Relaxed surfaces of TaMoW2 (Pmma)

Miller indices refer to the conventional cell with roughly a = 4.5 Å, b = 3.2 Å, c = 9.1 Å. A slab's termination, or an adsorbate's site, needn't be the most stable one. Unless it was free, the lattice is the bulk crystal's, which may come from another functional.

A (001) slab (4 Mo, 4 Ta and 8 W atoms), relaxed in r2SCAN:
16
Lattice="3.1872 0 0 0 4.5103 0 0 0 30.7353" pbc="T T F"
Ta 0 3.383 7.514
Mo 1.594 1.128 7.563
W 0 1.128 9.714
W 1.594 3.383 9.752
W 1.594 1.128 11.935
W 0 3.383 11.973
Ta 0 1.128 14.231
Mo 1.594 3.383 14.188
Mo 1.594 1.128 16.547
Ta 0 3.383 16.504
W 0 1.128 18.763
W 1.594 3.383 18.801
W 1.594 1.128 20.984
W 0 3.383 21.021
Ta 0 1.128 23.221
Mo 1.594 3.383 23.172

A (100) slab (6 Mo, 6 Ta and 12 W atoms), relaxed in r2SCAN:
24
Lattice="3.1872 0 0 0 9.0501 0 0 0 26.1758" pbc="T T F"
Ta 0 1.139 7.485
W 1.594 3.459 7.524
Mo 1.594 7.845 7.49
W 0 5.658 7.563
Mo 1.594 1.167 9.682
W 0 3.398 9.699
W 1.594 5.626 9.713
Ta 0 7.925 9.706
Ta 0 1.131 11.963
W 1.594 3.435 11.961
W 0 5.652 11.975
Mo 1.594 7.876 11.963
Mo 1.594 1.174 14.213
W 0 3.398 14.201
W 1.594 5.615 14.215
Ta 0 7.92 14.213
Ta 0 1.125 16.47
W 1.594 3.424 16.462
W 0 5.652 16.476
Mo 1.594 7.883 16.493
W 0 3.392 18.613
Mo 1.594 1.205 18.686
W 1.594 5.591 18.652
Ta 0 7.911 18.691

A (112) slab (10 Mo, 10 Ta and 20 W atoms), relaxed in r2SCAN:
40
Lattice="5.5228 0 0 -1.8442 10.4406 0 0 0 23.9703" pbc="T T F"
Ta 0.953 0.627 7.51
Mo 3.72 0.592 7.471
Mo 1.823 3.328 7.505
Ta 4.587 3.27 7.501
W 3.693 8.397 7.536
W -0.021 5.909 7.561
W 2.748 5.877 7.586
W 0.933 8.456 7.589
Mo 0.004 1.996 9.725
Ta 2.767 1.96 9.703
W 0.908 4.565 9.726
W 3.673 4.597 9.743
W 1.835 7.136 9.724
W -0.927 7.167 9.746
Mo 0.012 9.754 9.701
Ta 2.773 9.792 9.727
Ta 0.925 0.658 11.973
Mo 3.683 0.695 11.995
W 1.842 3.305 11.993
W 4.606 3.272 11.977
W -0.002 5.838 11.978
W 2.757 5.87 11.993
Mo 3.679 8.447 11.975
Ta 0.914 8.485 11.997
W 0.005 2.007 14.246
W 2.766 1.976 14.225
W 3.69 4.546 14.227
W 0.931 4.578 14.245
Mo 1.835 7.146 14.246
Ta 2.745 9.791 14.243
Ta -0.928 7.183 14.267
Mo -0.017 9.829 14.27
W 0.907 0.687 16.381
W 3.669 0.745 16.434
W 1.861 3.234 16.409
W 4.614 3.266 16.384
Mo 0.016 5.815 16.465
Ta 2.775 5.873 16.469
Ta 0.886 8.515 16.46
Mo 3.642 8.551 16.499

A (111) slab (10 Mo, 10 Ta and 20 W atoms), relaxed in r2SCAN:
40
Lattice="5.5228 0 0 1.8393 9.417 0 0 0 26.7791" pbc="T T F"
W 0.973 4.085 7.682
W 3.72 4.143 7.677
Ta 2.814 1.611 8.12
Mo 5.566 1.67 8.119
Mo 3.735 8.466 8.685
Ta 6.492 8.493 8.711
W 5.522 5.947 9.298
W 2.761 5.998 9.322
W 4.587 3.439 9.977
W 1.828 3.463 9.984
Ta 0.931 0.892 10.562
Mo 3.692 0.938 10.567
Mo 1.844 7.754 11.163
Ta 4.608 7.791 11.173
W 3.684 5.218 11.82
W 6.444 5.255 11.827
W 2.762 2.717 12.475
W 5.522 2.752 12.482
Mo 1.847 0.224 13.088
Ta 4.608 0.18 13.08
Mo 5.52 7.034 13.691
Ta 2.759 7.078 13.699
W 1.845 4.507 14.297
W 4.605 4.542 14.304
W 0.923 2.004 14.952
W 3.683 2.041 14.959
Mo 1.839 8.921 15.616
Ta 4.598 8.885 15.607
Mo 3.675 6.321 16.212
Ta 6.436 6.366 16.217
W 2.78 3.819 16.802
W 5.539 3.796 16.795
W 1.845 1.312 17.481
W 4.606 1.261 17.457
Ta 2.714 8.182 18.068
Mo 5.471 8.21 18.094
Mo 1.801 5.589 18.66
Ta 4.553 5.648 18.66
W 3.647 3.115 19.102
W 0.871 3.173 19.097
